Relaxed structures: I-42m Zr3GeO8(101) on Pnma Ca2SiO4(010)

2 cells of Zr3GeO8(101) on 1 of Ca2SiO4(010), with [010] along [001]; the film is strained by +1.3% and −3.6% in the plane and +1.6% along its normal. The learned potential PET-MAD placed the film on the substrate, for up to three pairs of terminations. DFT then relaxed up to 6 Å on each side of the interface, with the rest of the substrate held and the rest of the film rigid, and the same atoms of each slab alone.

The interface (24 Ca, 8 Ge, 112 O, 12 Si and 24 Zr atoms), relaxed in r2SCAN+rVV10:
180
Lattice="5.0723 0 0 0 11.1736 0 0 0 51.84" pbc="T T F"
O 3.615 1.5 6.615
Ca 4.864 10.66 6.595
O 4.601 8.242 7.088
O 4.279 5.368 7.741
O 1.182 0.945 7.861
Si 2.817 1.035 7.949
Ca 4.944 3.193 7.975
Si 4.879 6.88 8.035
O 1.393 6.76 8.238
O 3.411 10.685 8.194
Ca 2.585 8.597 8.368
O 3.419 1.922 9.204
O 4.052 7.295 9.443
Ca 2.632 5.454 9.487
Ca 5.036 0.123 9.755
O 0.966 3.671 10.017
O 1.412 9.444 10.094
Si 0.379 4.486 11.33
O 3.826 4.514 11.347
O 1.086 5.967 11.304
O 1.507 0.483 11.4
Ca 2.578 2.485 11.392
Ca 5.062 7.978 11.366
Si 2.149 10.131 11.384
O 3.771 10.173 11.35
O 1.028 3.767 12.671
O 1.508 9.353 12.671
Ca 0 0 13.043
Ca 2.536 5.587 13.043
O 3.564 1.82 13.415
O 4.044 7.407 13.415
O 1.276 1.039 14.729
Si 2.902 1.081 14.729
Ca 0.053 3.136 14.729
O 4.046 5.149 14.729
O 1.26 6.626 14.729
Si 4.707 6.668 14.729
Ca 2.483 8.723 14.729
O 3.563 10.736 14.729
O 3.564 1.82 16.043
O 4.044 7.407 16.043
Ca 0 0 16.415
Ca 2.536 5.587 16.415
O 1.028 3.767 16.787
O 1.508 9.353 16.787
O 1.51 0.437 18.102
Ca 2.59 2.45 18.102
Si 0.366 4.506 18.102
O 3.812 4.548 18.102
O 1.026 6.024 18.102
Ca 5.019 8.037 18.102
Si 2.17 10.092 18.102
O 3.796 10.135 18.102
O 1.028 3.767 19.416
O 1.508 9.353 19.416
Ca 0 0 19.788
Ca 2.536 5.587 19.788
O 3.564 1.82 20.16
O 4.044 7.407 20.16
Ca 0.022 3.123 21.419
Ca 2.52 8.754 21.444
O 1.284 1.063 21.453
Si 2.909 1.092 21.484
O 4.011 5.132 21.478
O 1.233 6.598 21.479
Si 4.68 6.648 21.474
O 3.595 10.768 21.5
O 3.531 1.881 22.787
O 4 7.361 22.786
Ca 2.462 5.566 23.155
Ca 0.082 0.144 23.253
O 1.52 9.354 23.42
O 0.891 3.662 23.557
O 3.957 10.011 24.528
Si 2.37 10.047 24.649
Si 0.136 4.472 24.744
O 0.805 5.967 24.749
Ca 0.035 8.129 24.674
O 1.732 0.34 24.839
Ca 2.477 2.396 24.844
O 3.597 4.491 24.833
O 2.064 9.001 25.924
O 0.676 3.774 26.174
Ca 1.854 5.851 26.719
O 3.164 2.203 27.21
O 0.466 7.595 27.374
Zr 4.507 3.581 27.841
O 3.713 5.423 27.793
Zr 1.717 9.299 27.881
O 0.987 11.119 27.876
Zr 2.191 1.26 28.742
O 0.97 5.085 28.735
O 3.344 10.595 28.671
Zr 4.59 6.867 28.973
O 0.495 2.451 29.209
O 2.836 7.973 29.16
O 3.151 3.354 29.564
O 0.413 8.933 29.568
Ge 4.415 10.261 30.034
Ge 2.002 4.592 30.081
O 3.086 5.866 30.645
O 0.451 0.28 30.692
O 2.982 1.071 30.689
O 0.465 6.665 30.78
Zr 4.611 2.27 31.122
Zr 2.063 7.874 31.165
O 0.903 4.146 31.388
O 3.362 9.726 31.352
O 3.548 3.717 32.159
O 0.989 9.309 32.161
Zr 1.986 0.006 32.336
Zr 4.543 5.577 32.362
O 0.992 1.863 32.537
O 3.521 7.442 32.542
O 3.455 1.401 33.269
O 0.919 6.988 33.269
Zr 2.064 3.294 33.506
Zr 4.6 8.881 33.506
O 0.465 4.515 33.953
O 3.001 10.102 33.953
O 3.08 5.33 34.056
O 0.544 10.917 34.056
Ge 4.523 1.012 34.637
Ge 1.987 6.599 34.637
O 0.541 2.284 35.217
O 3.078 7.87 35.217
O 2.999 3.1 35.323
O 0.463 8.687 35.323
Zr 4.601 4.318 35.765
Zr 2.065 9.905 35.765
O 3.46 0.628 36.01
O 0.924 6.215 36.01
O 1.007 0.204 36.733
O 3.543 5.791 36.733
Zr 2.012 2.057 36.931
Zr 4.548 7.644 36.931
O 1.005 3.908 37.129
O 3.541 9.495 37.129
O 3.455 3.487 37.856
O 0.919 9.074 37.856
Zr 2.064 5.38 38.094
Zr 4.6 10.967 38.094
O 3.001 1.014 38.54
O 0.465 6.601 38.54
O 0.544 1.83 38.643
O 3.08 7.417 38.643
Ge 4.523 3.098 39.224
Ge 1.987 8.685 39.224
O 0.541 4.37 39.805
O 3.078 9.957 39.805
O 2.999 5.186 39.91
O 0.463 10.773 39.91
Zr 2.103 0.82 40.347
Zr 4.64 6.407 40.347
O 3.348 2.688 40.475
O 0.812 8.275 40.475
O 0.944 2.222 41.385
O 3.481 7.809 41.385
Zr 2.003 4.092 41.483
Zr 4.54 9.679 41.483
O 3.527 0.335 41.754
O 0.99 5.922 41.754
O 3.4 5.412 42.626
O 0.864 10.998 42.626
Zr 4.692 1.663 42.851
Zr 2.155 7.25 42.851
O 3.024 2.872 42.952
O 0.488 8.459 42.952
O 0.656 3.861 43.438
O 3.192 9.448 43.438
Ge 4.436 4.988 44.037
Ge 1.9 10.575 44.037
O 2.88 0.784 44.553
O 0.344 6.371 44.553
O 0.399 1.661 44.675
Zr 2.112 2.693 44.666
O 2.935 7.247 44.675
Zr 4.649 8.279 44.666
O 3.448 4.182 45.253
O 0.912 9.769 45.253

The strained slab of I-42m Zr3GeO8(101) alone (8 Ge, 64 O and 24 Zr atoms), relaxed in r2SCAN+rVV10:
96
Lattice="5.0723 0 0 0 11.1736 0 0 0 32" pbc="T T F"
O 3.082 2.193 7.041
O 0.547 7.78 7.041
O 3.598 5.457 7.454
O 1.062 11.044 7.454
Zr 4.258 3.64 7.727
Zr 1.722 9.227 7.727
O 0.832 5.013 8.415
O 3.368 10.6 8.415
Zr 2.107 1.236 8.49
Zr 4.643 6.823 8.49
O 0.408 2.429 8.936
O 2.945 8.015 8.936
O 3.057 3.409 9.339
O 0.52 8.995 9.339
Ge 1.882 4.687 9.783
Ge 4.418 10.274 9.783
O 0.497 0.284 10.378
O 2.996 1.066 10.413
O 3.033 5.871 10.378
O 0.46 6.653 10.413
Zr 4.608 2.267 10.876
Zr 2.072 7.854 10.876
O 0.867 4.141 11.114
O 3.403 9.728 11.114
O 3.545 3.719 11.893
O 1.009 9.306 11.893
Zr 4.531 5.585 12.064
Zr 1.995 11.172 12.064
O 0.994 1.854 12.26
O 3.53 7.441 12.26
O 3.455 1.404 12.985
O 0.919 6.991 12.985
Zr 2.064 3.297 13.223
Zr 4.601 8.884 13.223
O 0.465 4.518 13.669
O 3.001 10.105 13.669
O 3.08 5.334 13.772
O 0.544 10.92 13.772
Ge 4.524 1.015 14.353
Ge 1.987 6.602 14.353
O 0.542 2.287 14.934
O 3.078 7.874 14.934
O 3 3.103 15.039
O 0.464 8.69 15.039
Zr 4.601 4.322 15.481
Zr 2.065 9.908 15.481
O 3.461 0.631 15.726
O 0.924 6.218 15.726
O 1.008 0.207 16.45
O 3.544 5.794 16.45
Zr 2.012 2.06 16.648
Zr 4.548 7.647 16.648
O 1.005 3.912 16.846
O 3.541 9.498 16.846
O 3.455 3.49 17.573
O 0.919 9.077 17.573
Zr 2.064 5.383 17.81
Zr 4.601 10.97 17.81
O 3.001 1.018 18.256
O 0.465 6.604 18.256
O 0.544 1.833 18.359
O 3.08 7.42 18.359
Ge 4.524 3.101 18.941
Ge 1.987 8.688 18.941
O 0.542 4.373 19.521
O 3.078 9.96 19.521
O 3 5.189 19.626
O 0.464 10.776 19.626
Zr 2.104 0.823 20.063
Zr 4.64 6.41 20.063
O 3.349 2.691 20.192
O 0.812 8.278 20.192
O 0.945 2.225 21.101
O 3.481 7.812 21.101
Zr 2.004 4.096 21.199
Zr 4.54 9.682 21.199
O 3.527 0.338 21.47
O 0.991 5.925 21.47
O 3.401 5.415 22.342
O 0.865 11.002 22.342
Zr 4.692 1.666 22.567
Zr 2.156 7.253 22.567
O 3.024 2.875 22.668
O 0.488 8.462 22.668
O 0.656 3.864 23.154
O 3.192 9.451 23.154
Ge 4.436 4.991 23.754
Ge 1.9 10.578 23.754
O 2.881 0.787 24.269
O 0.344 6.374 24.269
O 0.399 1.664 24.391
Zr 2.113 2.696 24.382
O 2.936 7.251 24.391
Zr 4.649 8.283 24.382
O 3.449 4.185 24.969
O 0.913 9.772 24.969

The interface (24 Ca, 8 Ge, 112 O, 12 Si and 24 Zr atoms), relaxed in r2SCAN+rVV10:
180
Lattice="5.0723 0 0 0 11.1736 0 0 0 51.84" pbc="T T F"
O 3.615 1.5 6.612
Ca 4.864 10.66 6.591
O 4.601 8.242 7.085
O 4.279 5.368 7.738
O 1.182 0.945 7.858
Si 2.817 1.035 7.945
Ca 4.944 3.193 7.972
Si 4.879 6.88 8.032
O 1.393 6.76 8.235
O 3.411 10.685 8.19
Ca 2.585 8.597 8.365
O 3.419 1.922 9.2
O 4.052 7.295 9.44
Ca 2.632 5.454 9.484
Ca 5.036 0.123 9.752
O 0.966 3.671 10.014
O 1.412 9.444 10.09
Si 0.379 4.486 11.326
O 3.826 4.514 11.344
O 1.086 5.967 11.3
O 3.771 10.173 11.347
O 1.507 0.483 11.397
Ca 2.578 2.485 11.389
Ca 5.062 7.978 11.363
Si 2.149 10.131 11.381
O 1.028 3.767 12.667
O 1.508 9.353 12.667
Ca 0 0 13.04
Ca 2.536 5.587 13.04
O 3.564 1.82 13.412
O 4.044 7.407 13.412
O 1.276 1.039 14.726
Si 2.902 1.081 14.726
Ca 0.053 3.136 14.726
O 4.046 5.149 14.726
O 1.26 6.626 14.726
Si 4.707 6.668 14.726
Ca 2.483 8.723 14.726
O 3.563 10.736 14.726
O 3.564 1.82 16.04
O 4.044 7.407 16.04
Ca 0 0 16.412
Ca 2.536 5.587 16.412
O 1.028 3.767 16.784
O 1.508 9.353 16.784
O 1.51 0.437 18.098
Ca 2.59 2.45 18.098
Si 0.366 4.506 18.098
O 3.812 4.548 18.098
O 1.026 6.024 18.098
Ca 5.019 8.037 18.098
Si 2.17 10.092 18.098
O 3.796 10.135 18.098
O 1.028 3.767 19.413
O 1.508 9.353 19.413
Ca 0 0 19.785
Ca 2.536 5.587 19.785
O 3.564 1.82 20.157
O 4.044 7.407 20.157
Ca 0.035 3.114 21.404
O 4.046 5.141 21.437
O 1.257 6.642 21.436
Ca 2.526 8.75 21.423
O 1.296 1.029 21.493
Si 2.923 1.086 21.502
Si 4.707 6.656 21.453
O 3.617 10.758 21.523
O 3.561 1.857 22.812
O 4.053 7.365 22.783
Ca 2.484 5.579 23.069
Ca 0.053 0.07 23.307
O 0.978 3.822 23.374
O 1.549 9.297 23.435
Si 0.247 4.516 24.649
O 3.706 4.658 24.722
Ca 0.088 8.039 24.709
Si 2.336 9.953 24.715
O 3.949 9.953 24.789
O 1.74 0.272 24.858
Ca 2.477 2.366 24.909
O 1.012 5.948 24.883
O 0.629 3.486 25.86
O 1.978 8.855 25.96
Ca 2.81 5.988 26.415
O 4.346 7.617 27.161
O 2.191 2.207 27.366
Zr 3.075 9.42 27.649
Zr 0.494 3.567 27.875
O 3.859 4.739 27.977
O 1.254 5.622 27.988
O 4.15 0.012 28.052
O 1.705 10.78 28.157
Ge 0.311 7.037 28.507
Ge 2.961 1.244 28.605
O 1.582 8.247 28.904
O 4.287 2.463 29.183
O 4.062 9.022 29.431
O 1.544 3.503 29.574
Zr 0.568 10.311 29.716
Zr 3.13 4.696 29.849
O 4.42 6.579 29.931
O 2.073 1.051 30.175
O 1.978 6.159 30.728
O 4.634 0.469 30.849
Zr 3.06 7.955 31.001
Zr 0.542 2.342 31.053
O 1.988 9.767 31.129
O 4.568 4.222 31.187
O 1.932 3.824 32.002
O 4.403 9.332 32.015
Zr 3.096 0.055 32.149
Zr 0.598 5.661 32.185
O 4.006 6.83 32.577
O 1.512 1.294 32.656
O 4.101 2.094 32.713
O 1.558 7.674 32.724
Ge 3.01 3.351 33.314
Ge 0.474 8.938 33.314
O 4.1 4.623 33.895
O 1.564 10.21 33.895
O 1.486 5.439 34
O 4.022 11.026 34
Zr 0.551 1.071 34.442
Zr 3.087 6.657 34.442
O 1.947 2.967 34.687
O 4.483 8.554 34.687
O 4.566 2.543 35.411
O 2.03 8.13 35.411
Zr 0.498 4.396 35.608
Zr 3.034 9.983 35.608
O 2.027 0.661 35.806
O 4.564 6.248 35.806
O 4.478 0.239 36.533
O 1.942 5.826 36.533
Zr 3.087 2.132 36.771
Zr 0.551 7.719 36.771
O 1.487 3.354 37.217
O 4.024 8.94 37.217
O 4.103 4.169 37.32
O 1.566 9.756 37.32
Ge 3.01 5.437 37.901
Ge 0.474 11.024 37.901
O 1.564 1.122 38.482
O 4.1 6.709 38.482
O 4.022 1.938 38.587
O 1.486 7.525 38.587
Zr 0.551 3.157 39.03
Zr 3.087 8.744 39.03
O 1.947 5.053 39.274
O 4.483 10.64 39.274
O 4.56 4.605 39.998
O 2.023 10.192 39.998
Zr 3.019 0.87 40.188
Zr 0.482 6.457 40.188
O 2.033 2.735 40.359
O 4.569 8.322 40.359
O 4.42 2.318 41.139
O 1.884 7.905 41.139
Zr 3.093 4.191 41.37
Zr 0.557 9.777 41.37
O 1.479 5.388 41.841
O 4.015 10.975 41.841
O 1.52 0.589 41.872
O 4.056 6.176 41.872
Ge 0.362 1.766 42.466
Ge 2.899 7.352 42.466
O 1.525 3.052 42.92
O 4.061 8.639 42.92
O 3.96 4.031 43.317
O 1.424 9.617 43.317
O 4.381 1.447 43.835
Zr 0.59 5.213 43.762
O 1.845 7.034 43.835
Zr 3.126 10.799 43.762
Zr 2.739 2.814 44.519
Zr 0.203 8.401 44.519
O 2.086 0.994 44.811
O 4.622 6.581 44.811
O 1.575 4.261 45.222
O 4.111 9.848 45.222

The strained slab of I-42m Zr3GeO8(101) alone (8 Ge, 64 O and 24 Zr atoms), relaxed in r2SCAN+rVV10:
96
Lattice="5.0723 0 0 0 11.1736 0 0 0 32" pbc="T T F"
O 1.948 2.228 7.038
O 4.484 7.814 7.038
Zr 0.605 3.718 7.602
O 3.971 4.78 7.639
Zr 3.141 9.305 7.602
O 1.435 10.367 7.639
O 3.92 0.04 7.73
O 1.384 5.627 7.73
Ge 2.931 1.415 8.246
Ge 0.395 7.002 8.246
O 4.223 2.553 8.839
O 1.687 8.14 8.839
O 1.503 3.556 9.323
O 4.039 9.142 9.323
Zr 3.169 4.767 9.438
Zr 0.633 10.354 9.438
O 1.9 1.02 9.669
O 4.436 6.607 9.669
O 4.539 0.508 10.526
O 2.003 6.095 10.526
Zr 0.481 2.341 10.788
Zr 3.017 7.928 10.788
O 4.492 4.208 10.901
O 1.955 9.795 10.901
O 1.821 3.745 11.813
O 4.357 9.331 11.813
Zr 3.113 0.025 11.925
Zr 0.577 5.612 11.925
O 1.467 1.224 12.346
O 4.003 6.811 12.346
O 4.076 2.072 12.468
O 1.54 7.659 12.468
Ge 2.991 3.33 13.07
Ge 0.455 8.917 13.07
O 4.081 4.602 13.651
O 1.545 10.188 13.651
O 1.467 5.418 13.756
O 4.003 11.005 13.756
Zr 0.532 1.049 14.198
Zr 3.068 6.636 14.198
O 1.928 2.946 14.443
O 4.464 8.533 14.443
O 4.547 2.522 15.167
O 2.011 8.109 15.167
Zr 0.479 4.375 15.365
Zr 3.016 9.962 15.365
O 2.008 0.639 15.563
O 4.545 6.226 15.563
O 4.459 0.218 16.29
O 1.923 5.805 16.29
Zr 3.068 2.111 16.527
Zr 0.532 7.698 16.527
O 1.468 3.332 16.974
O 4.005 8.919 16.974
O 4.084 4.147 17.076
O 1.547 9.734 17.076
Ge 2.991 5.416 17.658
Ge 0.455 11.003 17.658
O 1.545 1.101 18.238
O 4.081 6.688 18.238
O 4.003 1.917 18.343
O 1.467 7.504 18.343
Zr 0.532 3.135 18.786
Zr 3.068 8.722 18.786
O 1.928 5.032 19.03
O 4.464 10.619 19.03
O 4.541 4.584 19.755
O 2.004 10.17 19.755
Zr 3 0.849 19.944
Zr 0.464 6.436 19.944
O 2.014 2.713 20.115
O 4.55 8.3 20.115
O 4.401 2.297 20.895
O 1.865 7.883 20.895
Zr 3.074 4.169 21.126
Zr 0.537 9.756 21.126
O 1.501 0.568 21.628
O 1.46 5.366 21.598
O 4.037 6.155 21.628
O 3.996 10.953 21.598
Ge 0.344 1.744 22.222
Ge 2.88 7.331 22.222
O 1.506 3.031 22.677
O 4.042 8.618 22.677
O 3.941 4.009 23.073
O 1.405 9.596 23.073
Zr 0.571 5.191 23.518
Zr 3.107 10.778 23.518
O 4.362 1.425 23.591
O 1.826 7.012 23.591
Zr 2.72 2.793 24.275
Zr 0.184 8.379 24.275
O 2.067 0.973 24.567
O 4.603 6.56 24.567
O 1.556 4.24 24.979
O 4.092 9.827 24.979

The interface (24 Ca, 8 Ge, 112 O, 12 Si and 24 Zr atoms), relaxed in r2SCAN+rVV10:
180
Lattice="5.0723 0 0 0 11.1736 0 0 0 51.84" pbc="T T F"
O 3.615 1.5 6.571
Ca 4.864 10.66 6.55
O 4.601 8.242 7.044
O 4.279 5.368 7.697
O 1.182 0.945 7.816
Si 2.817 1.035 7.904
Ca 4.944 3.193 7.931
Si 4.879 6.88 7.991
O 3.411 10.685 8.149
O 1.393 6.76 8.194
Ca 2.585 8.597 8.323
O 3.419 1.922 9.159
Ca 2.632 5.454 9.442
O 4.052 7.295 9.399
Ca 5.036 0.123 9.711
O 0.966 3.671 9.973
O 1.412 9.444 10.049
Ca 2.578 2.485 11.348
Si 0.379 4.486 11.285
O 3.826 4.514 11.303
O 1.086 5.967 11.259
Ca 5.062 7.978 11.321
Si 2.149 10.131 11.339
O 3.771 10.173 11.306
O 1.507 0.483 11.356
O 1.028 3.767 12.626
O 1.508 9.353 12.626
Ca 0 0 12.998
Ca 2.536 5.587 12.998
O 3.564 1.82 13.37
O 4.044 7.407 13.37
O 1.276 1.039 14.684
Si 2.902 1.081 14.684
Ca 0.053 3.136 14.684
O 4.046 5.149 14.684
O 1.26 6.626 14.684
Si 4.707 6.668 14.684
Ca 2.483 8.723 14.684
O 3.563 10.736 14.684
O 3.564 1.82 15.999
O 4.044 7.407 15.999
Ca 0 0 16.371
Ca 2.536 5.587 16.371
O 1.028 3.767 16.743
O 1.508 9.353 16.743
O 1.51 0.437 18.057
Ca 2.59 2.45 18.057
Si 0.366 4.506 18.057
O 3.812 4.548 18.057
O 1.026 6.024 18.057
Ca 5.019 8.037 18.057
Si 2.17 10.092 18.057
O 3.796 10.135 18.057
O 1.028 3.767 19.371
O 1.508 9.353 19.371
Ca 0 0 19.743
Ca 2.536 5.587 19.743
O 3.564 1.82 20.116
O 4.044 7.407 20.116
O 1.295 1.042 21.443
Ca 0.035 3.123 21.367
O 4.028 5.144 21.41
O 1.253 6.633 21.399
Si 4.702 6.653 21.416
Ca 2.527 8.75 21.376
Si 2.921 1.087 21.452
O 3.605 10.756 21.466
O 3.572 1.856 22.757
O 4.066 7.358 22.757
Ca 2.473 5.62 23.056
Ca 0.053 0.055 23.233
O 1.001 3.847 23.347
O 1.536 9.285 23.371
Si 0.249 4.467 24.643
Si 2.337 9.972 24.628
O 3.71 4.637 24.654
Ca 0.084 8.035 24.711
O 3.946 9.946 24.67
O 1.742 0.291 24.754
Ca 2.498 2.354 24.814
O 1.024 5.873 25.009
O 0.514 3.336 25.8
O 1.946 8.92 25.882
Ca 2.954 5.826 26.415
O 4.284 7.584 27.069
O 2.318 2.187 27.25
Zr 3.008 9.151 27.606
Zr 0.726 3.368 27.802
O 4.408 5.074 27.92
O 1.766 10.779 28.11
O 1.822 5.043 28.293
O 4.282 10.594 28.322
Zr 0.312 6.67 28.733
O 1.537 8.337 28.698
Zr 3.014 1.044 28.815
O 4.228 2.803 28.934
O 4.157 8.229 29.642
O 1.683 2.655 29.715
Zr 0.613 10.029 29.747
Zr 3.183 4.391 29.828
O 4.64 5.711 30.395
O 2.047 6.431 30.446
O 2.058 0.185 30.494
O 4.596 0.822 30.479
Ge 3.157 7.681 31.037
Ge 0.636 2.073 31.071
O 2.107 9.011 31.51
O 4.666 3.426 31.552
O 2.259 4.258 31.687
O 4.77 9.807 31.686
Zr 0.653 5.431 32.149
Zr 3.197 10.994 32.156
O 4.258 7.35 32.392
O 1.7 1.814 32.458
O 4.214 1.329 33.096
O 1.677 6.915 33.096
Zr 3.209 3.181 33.293
Zr 0.673 8.768 33.293
O 4.216 5.033 33.492
O 1.68 10.62 33.492
O 1.766 4.611 34.218
O 4.302 10.198 34.218
Zr 0.621 0.917 34.456
Zr 3.157 6.504 34.456
O 2.22 2.139 34.902
O 4.756 7.726 34.902
O 4.677 2.954 35.005
O 2.141 8.541 35.005
Ge 0.698 4.223 35.587
Ge 3.234 9.809 35.587
O 4.679 5.494 36.167
O 2.143 11.081 36.167
O 4.758 0.724 36.272
O 2.221 6.311 36.272
Zr 3.156 1.942 36.715
Zr 0.62 7.529 36.715
O 1.761 3.839 36.959
O 4.297 9.425 36.959
O 4.214 3.415 37.683
O 1.677 9.001 37.683
Zr 3.209 5.268 37.881
Zr 0.673 10.854 37.881
O 1.68 1.532 38.079
O 4.216 7.119 38.079
O 4.302 1.111 38.806
O 1.766 6.697 38.806
Zr 0.621 3.003 39.043
Zr 3.157 8.59 39.043
O 2.22 4.225 39.49
O 4.756 9.812 39.49
O 4.677 5.04 39.593
O 2.141 10.627 39.593
Ge 3.251 0.706 40.194
Ge 0.715 6.293 40.194
O 2.211 2.01 40.733
O 4.747 7.597 40.733
O 4.841 2.81 40.95
O 2.304 8.397 40.95
Zr 3.223 4.033 41.224
Zr 0.686 9.619 41.224
O 4.314 0.257 41.539
O 1.778 5.844 41.539
O 4.286 5.438 42.238
O 1.75 11.025 42.238
Zr 0.707 1.632 42.576
Zr 3.243 7.219 42.576
O 1.888 3.532 42.77
O 4.424 9.118 42.77
Zr 0.763 5.177 43.739
Zr 3.3 10.764 43.739
O 4.458 3.34 43.828
O 1.922 8.927 43.828
O 4.869 0.683 43.999
O 2.333 6.27 43.999
O 2.323 1.409 44.184
O 4.859 6.995 44.184
Ge 2.823 3.083 44.365
Ge 0.287 8.67 44.365
O 1.764 4.049 45.299
O 4.3 9.636 45.299

The strained slab of I-42m Zr3GeO8(101) alone (8 Ge, 64 O and 24 Zr atoms), relaxed in r2SCAN+rVV10:
96
Lattice="5.0723 0 0 0 11.1736 0 0 0 32" pbc="T T F"
O 1.96 2.276 6.884
O 4.496 7.863 6.884
O 4.819 5.231 7.112
O 2.283 10.818 7.112
Zr 0.732 3.587 7.632
Zr 3.268 9.174 7.632
O 1.983 5.088 8.242
O 4.519 10.675 8.242
Zr 2.921 1.126 8.254
Zr 0.385 6.713 8.254
O 4.124 2.912 8.578
O 1.587 8.499 8.578
O 1.636 2.647 9.463
O 4.172 8.234 9.463
Zr 3.115 4.41 9.738
Zr 0.578 9.997 9.738
O 2.191 0.045 9.965
O 4.727 5.631 9.965
O 4.623 0.845 10.36
O 2.087 6.432 10.36
Ge 0.617 2.129 10.847
Ge 3.154 7.716 10.847
O 4.645 3.454 11.38
O 2.109 9.041 11.38
O 2.176 4.208 11.533
O 4.712 9.795 11.533
Zr 0.601 5.479 11.887
Zr 3.137 11.066 11.887
O 1.766 1.733 12.14
O 4.302 7.32 12.14
O 4.199 1.327 12.916
O 1.663 6.913 12.916
Zr 3.194 3.18 13.114
Zr 0.658 8.766 13.114
O 4.202 5.031 13.312
O 1.665 10.618 13.312
O 1.751 4.609 14.039
O 4.287 10.196 14.039
Zr 0.606 0.916 14.276
Zr 3.142 6.502 14.276
O 2.205 2.137 14.723
O 4.742 7.724 14.723
O 4.662 2.952 14.826
O 2.126 8.539 14.826
Ge 0.683 4.221 15.407
Ge 3.219 9.808 15.407
O 4.665 5.492 15.988
O 2.128 11.079 15.988
O 4.743 0.722 16.093
O 2.207 6.309 16.093
Zr 3.141 1.94 16.535
Zr 0.605 7.527 16.535
O 1.746 3.837 16.78
O 4.282 9.424 16.78
O 4.199 3.413 17.504
O 1.663 9 17.504
Zr 3.194 5.266 17.701
Zr 0.658 10.852 17.701
O 1.665 1.53 17.899
O 4.202 7.117 17.899
O 4.287 1.109 18.626
O 1.751 6.696 18.626
Zr 0.606 3.002 18.864
Zr 3.142 8.588 18.864
O 2.205 4.223 19.31
O 4.742 9.81 19.31
O 4.662 5.038 19.413
O 2.126 10.625 19.413
Ge 3.236 0.704 20.015
Ge 0.7 6.291 20.015
O 2.196 2.008 20.554
O 4.732 7.595 20.554
O 4.826 2.808 20.771
O 2.289 8.395 20.771
Zr 3.208 4.031 21.044
Zr 0.671 9.618 21.044
O 4.299 0.255 21.36
O 1.763 5.842 21.36
O 4.271 5.436 22.058
O 1.735 11.023 22.058
Zr 0.692 1.631 22.396
Zr 3.228 7.217 22.396
O 1.873 3.53 22.591
O 4.409 9.117 22.591
O 4.443 3.338 23.648
Zr 0.749 5.175 23.56
O 1.907 8.925 23.648
Zr 3.285 10.762 23.56
O 4.854 0.681 23.82
O 2.318 6.268 23.82
O 2.308 1.407 24.004
O 4.844 6.994 24.004
Ge 2.808 3.082 24.185
Ge 0.272 8.668 24.185
O 1.749 4.047 25.12
O 4.285 9.634 25.12
